Relaxed structures from a DFT study of the etch step (*N)2(*NH)SiBr + HF(g) + H2O(g) → (*N)2(*NH)SiF + HBr(g) + H2O(g) (HF replacing Br, with H2O as the proton's relay) on β-Si3N4(0001) with 6.0 NH2 and 6.0 NH per nm²

They can include metastable forms, forms that only their symmetry keeps from distorting, and reference structures, such as a clean host or a free molecule. Many lattices were held, and may come from another functional. Learned potentials proposed many of the starting structures, and made any amorphous part.

A slab (1 Br, 1 F, 46 H, 68 N, 1 O and 45 Si atoms), relaxed in r2SCAN+rVV10 with the first 60 atoms held:
162
Lattice="13.1581 0 0 -6.5791 11.3953 0 0 0 25" pbc="T T F"
H 10.907 0.976 6
H 6.859 1.361 6
H 1.971 1.461 6
H 4.328 4.775 6
H 0.28 5.159 6
H 8.55 5.26 6
H -2.251 8.573 6
H 6.859 8.958 6
H 1.971 9.058 6
H 4.546 1.866 6.36
H -0.657 2.727 6.36
H 9.269 3.005 6.359
H -2.033 5.664 6.36
H 5.922 6.525 6.36
H 2.689 6.803 6.359
H 4.546 9.463 6.36
H -0.657 10.323 6.36
H -3.89 10.602 6.359
N 8.772 0 7.197
Si 10.487 0.212 7.197
Si 7.731 1.379 7.197
Si 1.52 2.207 7.197
N -0.203 2.392 7.197
N 4.609 2.426 7.197
N 8.752 2.779 7.197
N 2.193 3.798 7.197
Si 3.908 4.011 7.197
Si 1.152 5.177 7.197
Si 8.099 6.006 7.197
N -1.97 6.225 7.197
N 6.376 6.191 7.197
N 2.173 6.577 7.197
N -4.386 7.597 7.197
Si -2.672 7.809 7.197
Si 7.731 8.975 7.197
Si 1.52 9.804 7.197
N -0.203 9.989 7.197
N 4.609 10.023 7.197
N -4.406 10.375 7.197
N 4.386 0 8.649
N 10.985 1.02 8.649
N 1.97 1.372 8.649
N 6.783 1.406 8.649
Si 5.059 1.591 8.649
Si -1.152 2.42 8.649
Si 9.251 3.586 8.649
N -2.193 3.799 8.649
N 4.406 4.818 8.649
N 0.203 5.205 8.649
N 8.549 5.171 8.649
Si -1.52 5.389 8.649
Si 5.427 6.218 8.649
Si 2.672 7.384 8.649
N 4.386 7.597 8.649
N -2.173 8.617 8.649
N 1.97 8.969 8.649
N 6.782 9.003 8.649
Si 5.059 9.188 8.649
Si -1.152 10.017 8.649
Si -3.908 11.183 8.649
N 8.773 0 10.129
Si 10.493 0.198 10.101
Si 7.739 1.389 10.101
Si 1.507 2.212 10.095
N -0.218 2.387 10.098
N 4.613 2.413 10.095
N 8.759 2.792 10.093
N 2.191 3.799 10.134
Si 3.914 4.001 10.102
Si 1.157 5.194 10.105
Si 8.085 6.007 10.101
N -1.963 6.211 10.092
N 6.36 6.189 10.092
N 2.181 6.591 10.095
N -4.386 7.598 10.129
Si -2.665 7.797 10.102
Si 7.736 8.986 10.102
Si 1.506 9.804 10.103
N -0.219 9.99 10.094
N 4.618 10.011 10.093
N -4.404 10.394 10.093
N 4.387 0 11.645
N 10.99 1 11.557
N 1.958 1.378 11.565
N 6.795 1.417 11.555
Si 5.077 1.585 11.552
Si -1.175 2.407 11.553
Si 9.242 3.603 11.554
N 10.963 3.798 11.644
N 4.411 4.802 11.553
N 0.214 5.22 11.559
N 8.528 5.174 11.554
Si -1.508 5.388 11.555
Si 5.417 6.209 11.554
Si 2.668 7.403 11.557
N 4.386 7.598 11.642
N -2.168 8.6 11.553
N 1.951 8.974 11.556
N 6.792 9.012 11.551
Si 5.075 9.184 11.554
Si -1.162 10.002 11.556
Si -3.907 11.186 11.556
N -0.166 2.431 12.942
N 4.559 2.459 12.926
N 8.753 2.724 12.934
N 6.422 6.225 12.933
N -2.033 6.251 12.929
N 2.178 6.528 12.938
N -0.158 10.013 12.936
N 4.561 10.049 12.934
N -4.406 10.31 12.918
Si 10.475 0.223 13.023
Si 7.725 1.362 13.018
Si 1.514 2.267 12.963
Si 3.909 4.039 13.026
Si 1.132 5.183 13.033
Si 8.115 6.009 13.018
Si -2.687 7.829 13.02
Si 7.718 8.96 13.018
Si 1.536 9.801 13.025
N 2.198 3.813 13.172
N 8.768 7.598 13.18
N 2.19 11.393 13.183
H 9.512 2.678 13.617
H -0.495 3.112 13.632
H -2.463 5.619 13.608
H 2.925 6.495 13.633
H 6.087 6.911 13.612
H 4.16 9.413 13.625
H -0.519 10.657 13.638
H 4.349 1.839 13.701
H -3.709 10.329 13.659
N 10.913 1.129 14.425
N 6.728 1.318 14.434
N 4.355 4.927 14.423
N 0.124 5.097 14.419
N 8.678 5.174 14.42
N -2.238 8.717 14.43
N 6.716 8.89 14.423
N 2.097 8.977 14.431
H 5.329 5.175 14.526
H -0.59 5.811 14.481
H 11.894 1.311 14.591
H 6.169 2.139 14.628
H 8.377 4.219 14.557
H 1.779 8.034 14.605
H -1.251 8.874 14.585
H 6.08 9.664 14.562
Br 1.968 1.222 14.991
H 10.453 0.832 15.276
H 7.223 1.024 15.266
H 3.945 4.636 15.301
H 0.601 5.014 15.312
H 8.641 5.706 15.279
H -2.69 8.398 15.277
H 7.231 8.696 15.273
H 2.09 9.528 15.279
H 2.62 2.93 16.34
O 2.98 3.608 16.953
H 1.941 4.763 17.197
F 1.29 5.463 17.259
H 3.236 3.126 17.745

A slab (1 Br, 1 F, 46 H, 68 N, 1 O and 45 Si atoms), relaxed in r2SCAN+rVV10 with the first 60 atoms held:
162
Lattice="13.1581 0 0 -6.5791 11.3953 0 0 0 25" pbc="T T F"
H 10.907 0.976 6
H 6.859 1.361 6
H 1.971 1.461 6
H 4.328 4.775 6
H 0.28 5.159 6
H 8.55 5.26 6
H -2.251 8.573 6
H 6.859 8.958 6
H 1.971 9.058 6
H 4.546 1.866 6.36
H -0.657 2.727 6.36
H 9.269 3.005 6.359
H -2.033 5.664 6.36
H 5.922 6.525 6.36
H 2.689 6.803 6.359
H 4.546 9.463 6.36
H -0.657 10.323 6.36
H -3.89 10.602 6.359
N 8.772 0 7.197
Si 10.487 0.212 7.197
Si 7.731 1.379 7.197
Si 1.52 2.207 7.197
N -0.203 2.392 7.197
N 4.609 2.426 7.197
N 8.752 2.779 7.197
N 2.193 3.798 7.197
Si 3.908 4.011 7.197
Si 1.152 5.177 7.197
Si 8.099 6.006 7.197
N -1.97 6.225 7.197
N 6.376 6.191 7.197
N 2.173 6.577 7.197
N -4.386 7.597 7.197
Si -2.672 7.809 7.197
Si 7.731 8.975 7.197
Si 1.52 9.804 7.197
N -0.203 9.989 7.197
N 4.609 10.023 7.197
N -4.406 10.375 7.197
N 4.386 0 8.649
N 10.985 1.02 8.649
N 1.97 1.372 8.649
N 6.783 1.406 8.649
Si 5.059 1.591 8.649
Si -1.152 2.42 8.649
Si 9.251 3.586 8.649
N -2.193 3.799 8.649
N 4.406 4.818 8.649
N 0.203 5.205 8.649
N 8.549 5.171 8.649
Si -1.52 5.389 8.649
Si 5.427 6.218 8.649
Si 2.672 7.384 8.649
N 4.386 7.597 8.649
N -2.173 8.617 8.649
N 1.97 8.969 8.649
N 6.782 9.003 8.649
Si 5.059 9.188 8.649
Si -1.152 10.017 8.649
Si -3.908 11.183 8.649
Si 1.506 2.23 10.045
N 8.768 0.003 10.119
Si 10.485 0.195 10.1
Si 7.737 1.395 10.11
N -0.217 2.388 10.101
N 4.617 2.417 10.096
N 8.763 2.797 10.097
N 2.189 3.809 10.14
Si 3.924 4.004 10.109
Si 1.156 5.209 10.111
Si 8.085 6.01 10.101
N -1.949 6.215 10.097
N 6.357 6.184 10.096
N 2.179 6.6 10.1
N -4.387 7.598 10.11
Si -2.668 7.8 10.107
Si 7.733 8.981 10.104
Si 1.504 9.809 10.103
N -0.221 9.99 10.097
N 4.615 10.011 10.092
N -4.409 10.396 10.1
N 1.999 1.404 11.498
Si -1.196 2.39 11.546
N 6.791 9.008 11.549
N 4.384 0.005 11.634
N 10.981 0.993 11.555
N 6.8 1.424 11.565
Si 5.085 1.588 11.56
Si 9.242 3.617 11.559
N 4.398 4.81 11.567
N 0.229 5.211 11.578
N 8.543 5.193 11.552
Si -1.499 5.393 11.564
Si 5.419 6.215 11.563
Si 2.671 7.42 11.558
N 4.387 7.604 11.647
N -2.195 8.615 11.556
N 1.952 8.987 11.558
Si 5.078 9.193 11.559
Si -1.172 10.003 11.556
Si -3.902 11.185 11.56
N -2.183 3.798 11.656
Si 1.501 2.413 12.725
N -0.141 2.37 12.938
N 4.524 2.45 12.922
N 8.744 2.752 12.932
N 6.422 6.206 12.943
N -2.011 6.269 12.926
N 2.178 6.545 12.94
N -0.161 10.013 12.929
N 4.574 10.062 12.939
N -4.497 10.412 12.949
Si 10.469 0.229 13.039
Si 8.126 6.036 13.019
Si -2.688 7.834 13.046
Si 7.706 8.994 13.03
Si 1.531 9.818 13.029
Si 7.73 1.385 13.052
Si 3.939 4.039 13.05
Si 1.116 5.232 13.079
N -4.397 7.637 13.132
N 8.765 0.007 13.157
N 2.197 3.826 13.229
H -2.397 5.644 13.635
H 6.083 6.878 13.635
H 4.204 9.428 13.647
H 4.373 1.845 13.735
H 9.459 2.773 13.656
H -0.495 2.934 13.709
H 2.898 6.549 13.662
H -0.644 10.398 13.735
H -4.044 10.726 13.811
N 10.902 1.134 14.434
N 8.708 5.237 14.427
N 6.727 8.888 14.443
N 2.076 9.001 14.444
N 6.908 1.539 14.541
N 4.328 4.905 14.471
N 0.196 5.2 14.494
N -2.174 8.476 14.541
H 6.314 2.355 14.627
H 5.294 5.144 14.644
H 1.738 8.071 14.644
H 6.109 9.664 14.637
H 8.368 4.316 14.665
H -0.568 5.835 14.656
H -1.177 8.557 14.686
H 11.858 1.224 14.751
H 6.422 0.769 14.983
H -2.639 9.269 14.97
H 10.27 1.044 15.218
H 0.298 4.48 15.195
H 8.822 5.822 15.244
H 3.852 4.586 15.309
H 7.254 8.64 15.273
H 2.105 9.572 15.279
Br 3.709 0.422 15.595
F 0.308 2.623 15.92
H 1.208 2.787 16.287
H 3.057 2.257 16.436
O 2.591 3.087 16.739
H 2.654 3.074 17.7

A slab (1 Br, 1 F, 46 H, 68 N, 1 O and 45 Si atoms), relaxed in r2SCAN+rVV10 with the first 60 atoms held:
162
Lattice="13.1581 0 0 -6.5791 11.3953 0 0 0 25" pbc="T T F"
H 10.907 0.976 6
H 6.859 1.361 6
H 1.971 1.461 6
H 4.328 4.775 6
H 0.28 5.159 6
H 8.55 5.26 6
H -2.251 8.573 6
H 6.859 8.958 6
H 1.971 9.058 6
H 4.546 1.866 6.36
H -0.657 2.727 6.36
H 9.269 3.005 6.359
H -2.033 5.664 6.36
H 5.922 6.525 6.36
H 2.689 6.803 6.359
H 4.546 9.463 6.36
H -0.657 10.323 6.36
H -3.89 10.602 6.359
N 8.772 0 7.197
Si 10.487 0.212 7.197
Si 7.731 1.379 7.197
Si 1.52 2.207 7.197
N -0.203 2.392 7.197
N 4.609 2.426 7.197
N 8.752 2.779 7.197
N 2.193 3.798 7.197
Si 3.908 4.011 7.197
Si 1.152 5.177 7.197
Si 8.099 6.006 7.197
N -1.97 6.225 7.197
N 6.376 6.191 7.197
N 2.173 6.577 7.197
N -4.386 7.597 7.197
Si -2.672 7.809 7.197
Si 7.731 8.975 7.197
Si 1.52 9.804 7.197
N -0.203 9.989 7.197
N 4.609 10.023 7.197
N -4.406 10.375 7.197
N 4.386 0 8.649
N 10.985 1.02 8.649
N 1.97 1.372 8.649
N 6.783 1.406 8.649
Si 5.059 1.591 8.649
Si -1.152 2.42 8.649
Si 9.251 3.586 8.649
N -2.193 3.799 8.649
N 4.406 4.818 8.649
N 0.203 5.205 8.649
N 8.549 5.171 8.649
Si -1.52 5.389 8.649
Si 5.427 6.218 8.649
Si 2.672 7.384 8.649
N 4.386 7.597 8.649
N -2.173 8.617 8.649
N 1.97 8.969 8.649
N 6.782 9.003 8.649
Si 5.059 9.188 8.649
Si -1.152 10.017 8.649
Si -3.908 11.183 8.649
N 8.772 0.001 10.129
Si 10.493 0.199 10.101
Si 7.74 1.392 10.102
Si 1.508 2.218 10.083
N -0.217 2.391 10.096
N 4.617 2.414 10.096
N 8.762 2.794 10.095
N 2.193 3.804 10.127
Si 3.916 4.002 10.103
Si 1.159 5.195 10.101
Si 8.086 6.008 10.101
N -1.959 6.213 10.092
N 6.36 6.186 10.094
N 2.181 6.594 10.096
N -4.385 7.596 10.12
Si -2.665 7.799 10.106
Si 7.737 8.981 10.101
Si 1.503 9.806 10.102
N -0.222 9.99 10.096
N 4.618 10.01 10.094
N -4.401 10.388 10.099
N 1.974 1.392 11.532
N 6.794 9.001 11.549
N 4.386 0.002 11.65
N 10.991 1.001 11.556
N 6.798 1.42 11.556
Si 5.08 1.584 11.553
Si -1.169 2.405 11.555
Si 9.246 3.609 11.557
N -2.189 3.798 11.649
N 4.407 4.802 11.559
N 0.218 5.215 11.557
N 8.536 5.181 11.553
Si -1.505 5.39 11.554
Si 5.419 6.207 11.558
Si 2.67 7.406 11.556
N 4.388 7.597 11.646
N -2.178 8.603 11.559
N 1.951 8.976 11.556
Si 5.079 9.184 11.555
Si -1.168 9.999 11.56
Si -3.91 11.197 11.555
Si 1.531 2.256 12.933
N -0.153 2.411 12.945
N 4.553 2.455 12.929
N 8.747 2.737 12.936
N 6.424 6.208 12.939
N -2.006 6.26 12.927
N 2.177 6.531 12.939
N -0.158 10.021 12.938
N 4.566 10.052 12.934
N -4.462 10.361 12.935
Si 10.475 0.226 13.022
Si 7.728 1.371 13.022
Si 3.906 4.034 13.028
Si 1.139 5.182 13.023
Si 8.124 6.017 13.02
Si -2.683 7.826 13.043
Si 7.714 8.967 13.022
Si 1.536 9.809 13.02
N 8.771 0.003 13.18
N 2.192 3.809 13.182
N -4.391 7.612 13.158
H 9.489 2.716 13.635
H -0.482 3.107 13.618
H -2.39 5.634 13.636
H 2.926 6.493 13.631
H 6.083 6.885 13.624
H 4.17 9.418 13.629
H -0.512 10.684 13.628
H 4.374 1.832 13.709
H -4.013 10.662 13.791
F 1.988 1.423 14.264
N 10.913 1.128 14.428
N 6.739 1.315 14.431
N 4.337 4.908 14.445
N 0.148 5.095 14.435
N 8.694 5.202 14.426
N 6.723 8.883 14.431
N 2.093 8.98 14.429
N -2.172 8.513 14.525
H 11.894 1.305 14.588
H 8.364 4.27 14.626
H 5.314 5.136 14.571
H -0.516 5.844 14.587
H 1.766 8.035 14.576
H -1.224 8.864 14.561
H 6.087 9.649 14.607
H 6.167 2.11 14.675
H -2.786 9.137 15.028
H 10.447 0.832 15.275
H 7.153 0.907 15.257
H 3.919 4.559 15.3
H 0.668 4.896 15.281
H 8.775 5.77 15.259
H 7.208 8.602 15.272
H 2.037 9.521 15.283
H 2.383 2.452 15.65
O 2.814 2.752 16.474
H 3.642 1.344 16.719
Br 4.269 0.008 16.851
H 2.121 2.741 17.145

A slab (1 Br, 1 F, 46 H, 68 N, 1 O and 45 Si atoms), relaxed in r2SCAN+rVV10 with the first 60 atoms held:
162
Lattice="13.1581 0 0 -6.5791 11.3953 0 0 0 25" pbc="T T F"
H 10.907 0.976 6
H 6.859 1.361 6
H 1.971 1.461 6
H 4.328 4.775 6
H 0.28 5.159 6
H 8.55 5.26 6
H -2.251 8.573 6
H 6.859 8.958 6
H 1.971 9.058 6
H 4.546 1.866 6.36
H -0.657 2.727 6.36
H 9.269 3.005 6.359
H -2.033 5.664 6.36
H 5.922 6.525 6.36
H 2.689 6.803 6.359
H 4.546 9.463 6.36
H -0.657 10.323 6.36
H -3.89 10.602 6.359
N 8.772 0 7.197
Si 10.487 0.212 7.197
Si 7.731 1.379 7.197
Si 1.52 2.207 7.197
N -0.203 2.392 7.197
N 4.609 2.426 7.197
N 8.752 2.779 7.197
N 2.193 3.798 7.197
Si 3.908 4.011 7.197
Si 1.152 5.177 7.197
Si 8.099 6.006 7.197
N -1.97 6.225 7.197
N 6.376 6.191 7.197
N 2.173 6.577 7.197
N -4.386 7.597 7.197
Si -2.672 7.809 7.197
Si 7.731 8.975 7.197
Si 1.52 9.804 7.197
N -0.203 9.989 7.197
N 4.609 10.023 7.197
N -4.406 10.375 7.197
N 4.386 0 8.649
N 10.985 1.02 8.649
N 1.97 1.372 8.649
N 6.783 1.406 8.649
Si 5.059 1.591 8.649
Si -1.152 2.42 8.649
Si 9.251 3.586 8.649
N -2.193 3.799 8.649
N 4.406 4.818 8.649
N 0.203 5.205 8.649
N 8.549 5.171 8.649
Si -1.52 5.389 8.649
Si 5.427 6.218 8.649
Si 2.672 7.384 8.649
N 4.386 7.597 8.649
N -2.173 8.617 8.649
N 1.97 8.969 8.649
N 6.782 9.003 8.649
Si 5.059 9.188 8.649
Si -1.152 10.017 8.649
Si -3.908 11.183 8.649
Si 10.491 0.197 10.097
Si 7.737 1.383 10.103
Si 1.508 2.211 10.097
N -0.218 2.389 10.097
N 4.616 2.413 10.096
N 8.76 2.789 10.097
N 2.192 3.799 10.124
Si 3.914 3.999 10.1
Si 1.16 5.192 10.099
Si 8.087 6.012 10.1
N -1.964 6.213 10.093
N 6.362 6.189 10.094
N 2.182 6.591 10.095
N -4.385 7.601 10.127
Si -2.665 7.8 10.103
Si 7.736 8.987 10.103
Si 1.504 9.804 10.102
N -0.22 9.989 10.094
N 4.621 10.011 10.096
N -4.405 10.394 10.094
N 2.195 11.393 10.12
Si -1.173 2.409 11.55
Si 9.243 3.608 11.55
N 4.384 0.001 11.646
N 10.985 1.005 11.551
N 1.957 1.377 11.565
N 6.798 1.4 11.554
Si 5.083 1.583 11.553
N -2.194 3.803 11.649
N 4.409 4.804 11.551
N 0.214 5.22 11.55
N 8.543 5.187 11.554
Si -1.505 5.392 11.554
Si 5.415 6.208 11.554
Si 2.666 7.407 11.556
N 4.385 7.597 11.647
N -2.168 8.599 11.555
N 1.952 8.976 11.554
N 6.794 9.003 11.555
Si 5.077 9.183 11.559
Si -1.163 10.005 11.558
Si -3.91 11.187 11.558
N -0.164 2.434 12.941
N 4.576 2.464 12.929
N 8.717 2.741 12.922
N 6.416 6.204 12.94
N -2.01 6.26 12.936
N 2.168 6.533 12.937
N -0.16 10.014 12.937
N 4.569 10.051 12.942
N -4.418 10.313 12.92
Si 10.46 0.212 13.004
Si 7.713 1.362 13.035
Si 1.523 2.254 12.978
Si 3.906 4.032 13.017
Si 1.141 5.177 13.011
Si 8.111 6.013 13.015
Si -2.681 7.835 13.027
Si 7.717 8.957 13.025
Si 1.534 9.802 13.026
N 2.196 3.812 13.135
N 8.766 0.005 13.154
N -4.384 7.594 13.182
H -0.479 3.14 13.611
H -2.362 5.622 13.646
H 2.915 6.498 13.632
H 6.084 6.89 13.622
H 4.152 9.425 13.635
H -0.516 10.661 13.64
H 4.364 1.849 13.707
H -3.748 10.374 13.683
H 9.139 3.105 13.766
H 12.031 1.162 14.414
N 4.311 4.916 14.437
N 0.15 5.066 14.423
N -2.239 8.716 14.436
N 6.719 8.862 14.428
N 2.099 8.986 14.427
N 11.037 0.948 14.487
N 6.773 1.307 14.466
N 8.621 5.168 14.453
H 5.278 5.159 14.597
H -0.466 5.842 14.622
H 1.793 8.031 14.556
H -1.265 8.92 14.612
H 6.054 9.605 14.596
H 10.573 1.82 14.724
H 6.162 2.068 14.719
H 8.025 4.404 14.749
Br 2.013 1.303 14.999
H 8.749 5.8 15.235
H 7.194 0.855 15.272
H 3.853 4.601 15.282
H 0.649 4.769 15.253
H -2.736 8.49 15.285
H 7.219 8.637 15.279
H 1.988 9.523 15.28
H 10.786 0.016 15.807
O 3.961 10.856 16.634
H 2.517 11.017 16.728
F 1.528 11.088 16.679
H 4.434 11.247 17.375

A slab (1 Br, 1 F, 46 H, 68 N, 1 O and 45 Si atoms), relaxed in r2SCAN+rVV10 with the first 60 atoms held:
162
Lattice="13.1581 0 0 -6.5791 11.3953 0 0 0 25" pbc="T T F"
H 10.907 0.976 6
H 6.859 1.361 6
H 1.971 1.461 6
H 4.328 4.775 6
H 0.28 5.159 6
H 8.55 5.26 6
H -2.251 8.573 6
H 6.859 8.958 6
H 1.971 9.058 6
H 4.546 1.866 6.36
H -0.657 2.727 6.36
H 9.269 3.005 6.359
H -2.033 5.664 6.36
H 5.922 6.525 6.36
H 2.689 6.803 6.359
H 4.546 9.463 6.36
H -0.657 10.323 6.36
H -3.89 10.602 6.359
N 8.772 0 7.197
Si 10.487 0.212 7.197
Si 7.731 1.379 7.197
Si 1.52 2.207 7.197
N -0.203 2.392 7.197
N 4.609 2.426 7.197
N 8.752 2.779 7.197
N 2.193 3.798 7.197
Si 3.908 4.011 7.197
Si 1.152 5.177 7.197
Si 8.099 6.006 7.197
N -1.97 6.225 7.197
N 6.376 6.191 7.197
N 2.173 6.577 7.197
N -4.386 7.597 7.197
Si -2.672 7.809 7.197
Si 7.731 8.975 7.197
Si 1.52 9.804 7.197
N -0.203 9.989 7.197
N 4.609 10.023 7.197
N -4.406 10.375 7.197
N 4.386 0 8.649
N 10.985 1.02 8.649
N 1.97 1.372 8.649
N 6.783 1.406 8.649
Si 5.059 1.591 8.649
Si -1.152 2.42 8.649
Si 9.251 3.586 8.649
N -2.193 3.799 8.649
N 4.406 4.818 8.649
N 0.203 5.205 8.649
N 8.549 5.171 8.649
Si -1.52 5.389 8.649
Si 5.427 6.218 8.649
Si 2.672 7.384 8.649
N 4.386 7.597 8.649
N -2.173 8.617 8.649
N 1.97 8.969 8.649
N 6.782 9.003 8.649
Si 5.059 9.188 8.649
Si -1.152 10.017 8.649
Si -3.908 11.183 8.649
Si 10.49 0.198 10.103
Si 7.739 1.388 10.102
Si 1.507 2.212 10.098
N -0.219 2.389 10.1
N 4.613 2.412 10.096
N 8.758 2.793 10.097
N 2.19 3.801 10.13
Si 3.914 4 10.101
Si 1.158 5.194 10.1
Si 8.088 6.009 10.102
N -1.962 6.211 10.093
N 6.362 6.185 10.093
N 2.179 6.592 10.094
N -4.382 7.599 10.123
Si -2.663 7.799 10.102
Si 7.74 8.986 10.1
Si 1.504 9.805 10.101
N -0.22 9.989 10.094
N 4.619 10.01 10.089
N -4.404 10.397 10.096
N 2.191 11.394 10.122
Si -1.185 2.397 11.549
Si 2.676 7.411 11.55
N 6.798 9.002 11.547
Si 5.082 9.179 11.544
N 4.387 0 11.649
N 10.979 0.996 11.559
N 1.962 1.386 11.57
N 6.797 1.417 11.555
Si 5.08 1.583 11.553
Si 9.238 3.607 11.557
N 10.961 3.798 11.649
N 4.411 4.799 11.555
N 0.21 5.225 11.559
N 8.534 5.182 11.556
Si -1.515 5.388 11.555
Si 5.421 6.204 11.555
N 4.392 7.592 11.633
N -2.164 8.598 11.555
N 1.952 8.975 11.553
Si -1.16 10.003 11.559
Si -3.91 11.191 11.561
N -0.166 2.425 12.928
N 4.561 2.456 12.93
N 8.736 2.739 12.938
N 6.415 6.203 12.944
N -2.019 6.25 12.943
N 2.193 6.532 12.932
N -0.152 10.011 12.938
N 4.573 10.04 12.913
N -4.421 10.322 12.924
Si 10.482 0.205 13.04
Si 7.726 1.365 13.022
Si 1.513 2.26 12.982
Si 3.909 4.03 13.021
Si 1.156 5.185 13
Si 8.112 6.007 13.026
Si -2.689 7.832 13.022
Si 7.715 8.962 13.019
Si 1.546 9.811 13.022
N 8.771 0.007 13.161
N 2.194 3.817 13.152
N 8.767 7.599 13.171
H -2.489 5.623 13.601
H 2.95 6.489 13.615
H 6.078 6.886 13.626
H 4.223 9.415 13.637
H -0.503 10.668 13.635
H 4.365 1.84 13.713
H 9.401 2.827 13.701
H -0.606 2.896 13.71
H -3.745 10.368 13.683
N 6.74 1.308 14.443
N 4.32 4.907 14.445
N 8.702 5.213 14.433
H -0.508 5.994 14.379
N -2.24 8.718 14.429
N 6.715 8.88 14.424
N 2.115 8.996 14.426
N 10.994 0.894 14.505
N 0.195 5.258 14.472
H 6.193 2.134 14.647
H 5.295 5.128 14.596
H 1.804 8.056 14.617
H -1.263 8.926 14.58
H 6.097 9.663 14.597
H 11.971 1.067 14.678
H 8.431 4.277 14.691
Br 1.943 1.316 15.029
H 10.386 1.392 15.139
H 0.818 5.51 15.238
H 7.265 1.038 15.267
H 3.886 4.549 15.288
H 8.793 5.794 15.255
H -2.704 8.446 15.285
H 7.224 8.642 15.267
H 2.196 9.557 15.262
H -0.603 4.114 15.446
O -1.019 3.51 16.139
F 9.723 2.963 16.168
H 10.673 3.21 16.159
H -0.4 2.781 16.262

A slab (1 Br, 1 F, 46 H, 68 N, 1 O and 45 Si atoms), relaxed in r2SCAN+rVV10 with the first 60 atoms held:
162
Lattice="13.1581 0 0 -6.5791 11.3953 0 0 0 25" pbc="T T F"
H 10.907 0.976 6
H 6.859 1.361 6
H 1.971 1.461 6
H 4.328 4.775 6
H 0.28 5.159 6
H 8.55 5.26 6
H -2.251 8.573 6
H 6.859 8.958 6
H 1.971 9.058 6
H 4.546 1.866 6.36
H -0.657 2.727 6.36
H 9.269 3.005 6.359
H -2.033 5.664 6.36
H 5.922 6.525 6.36
H 2.689 6.803 6.359
H 4.546 9.463 6.36
H -0.657 10.323 6.36
H -3.89 10.602 6.359
N 8.772 0 7.197
Si 10.487 0.212 7.197
Si 7.731 1.379 7.197
Si 1.52 2.207 7.197
N -0.203 2.392 7.197
N 4.609 2.426 7.197
N 8.752 2.779 7.197
N 2.193 3.798 7.197
Si 3.908 4.011 7.197
Si 1.152 5.177 7.197
Si 8.099 6.006 7.197
N -1.97 6.225 7.197
N 6.376 6.191 7.197
N 2.173 6.577 7.197
N -4.386 7.597 7.197
Si -2.672 7.809 7.197
Si 7.731 8.975 7.197
Si 1.52 9.804 7.197
N -0.203 9.989 7.197
N 4.609 10.023 7.197
N -4.406 10.375 7.197
N 4.386 0 8.649
N 10.985 1.02 8.649
N 1.97 1.372 8.649
N 6.783 1.406 8.649
Si 5.059 1.591 8.649
Si -1.152 2.42 8.649
Si 9.251 3.586 8.649
N -2.193 3.799 8.649
N 4.406 4.818 8.649
N 0.203 5.205 8.649
N 8.549 5.171 8.649
Si -1.52 5.389 8.649
Si 5.427 6.218 8.649
Si 2.672 7.384 8.649
N 4.386 7.597 8.649
N -2.173 8.617 8.649
N 1.97 8.969 8.649
N 6.782 9.003 8.649
Si 5.059 9.188 8.649
Si -1.152 10.017 8.649
Si -3.908 11.183 8.649
N 8.771 -0.001 10.126
Si 10.491 0.198 10.103
Si 7.739 1.389 10.1
Si 1.509 2.212 10.096
N -0.218 2.387 10.106
N 4.615 2.414 10.095
N 8.76 2.791 10.094
N 2.192 3.799 10.125
Si 3.914 4.001 10.101
Si 1.159 5.19 10.098
Si 8.084 6.006 10.102
N -1.962 6.21 10.093
N 6.359 6.186 10.095
N 2.179 6.591 10.094
N -4.385 7.596 10.127
Si -2.665 7.797 10.102
Si 7.737 8.984 10.101
Si 1.504 9.805 10.101
N -0.22 9.989 10.094
N 4.618 10.01 10.093
N -4.405 10.394 10.092
N 0.213 5.21 11.549
N 6.792 9.003 11.549
N 4.387 0.002 11.648
N 10.978 0.999 11.561
N 1.97 1.384 11.56
N 6.795 1.416 11.553
Si 5.078 1.587 11.552
Si -1.177 2.399 11.559
Si 9.241 3.603 11.556
N 4.402 4.805 11.555
N 8.529 5.174 11.554
Si -1.509 5.386 11.555
Si 5.416 6.206 11.558
Si 2.669 7.406 11.553
N 4.386 7.596 11.645
N -2.17 8.6 11.553
N 1.952 8.976 11.554
Si 5.077 9.183 11.554
Si -1.164 10.002 11.557
Si -3.908 11.187 11.555
N 10.964 3.795 11.653
N -0.161 2.387 12.949
N 4.569 2.469 12.927
N 8.745 2.727 12.936
N 6.418 6.204 12.942
N -2.024 6.256 12.928
N 2.17 6.537 12.936
N -0.158 10.008 12.938
N 4.571 10.05 12.933
N -4.414 10.307 12.911
Si 10.474 0.217 13.031
Si 7.722 1.361 13.017
Si 1.523 2.244 12.979
Si 3.899 4.036 13.023
Si 1.143 5.184 13.01
Si 8.116 6.003 13.023
Si -2.69 7.829 13.02
Si 7.715 8.955 13.018
Si 1.537 9.803 13.023
N 8.765 -0.001 13.173
N 2.183 3.807 13.151
N 8.765 7.593 13.177
H 9.494 2.706 13.627
H -2.426 5.632 13.629
H 2.921 6.497 13.627
H 6.082 6.885 13.626
H 4.191 9.417 13.636
H -0.513 10.666 13.632
H 4.358 1.85 13.703
H -3.73 10.345 13.664
H -0.635 2.691 13.792
N 6.728 1.304 14.432
N 4.307 4.921 14.436
N 8.688 5.175 14.425
N -2.244 8.716 14.429
N 6.718 8.881 14.425
N 2.105 8.985 14.429
N 10.892 1.092 14.45
N 0.261 5.328 14.496
H -0.256 6.203 14.52
H 8.373 4.229 14.587
H 5.275 5.153 14.609
H 1.809 8.037 14.608
H -1.266 8.922 14.579
H 6.097 9.663 14.585
H 6.167 2.116 14.651
H -0.419 4.602 14.71
H 11.838 1.174 14.793
Br 2.066 1.242 14.971
H 10.258 0.996 15.231
H 7.204 0.969 15.26
H 3.806 4.697 15.286
H 8.678 5.719 15.277
H -2.701 8.428 15.283
H 7.233 8.663 15.27
H 2.131 9.536 15.276
H 1.207 4.706 15.895
F -0.809 3.051 16.16
H 1.934 3.368 16.217
H 0.05 3.406 16.483
O 1.41 4.069 16.637
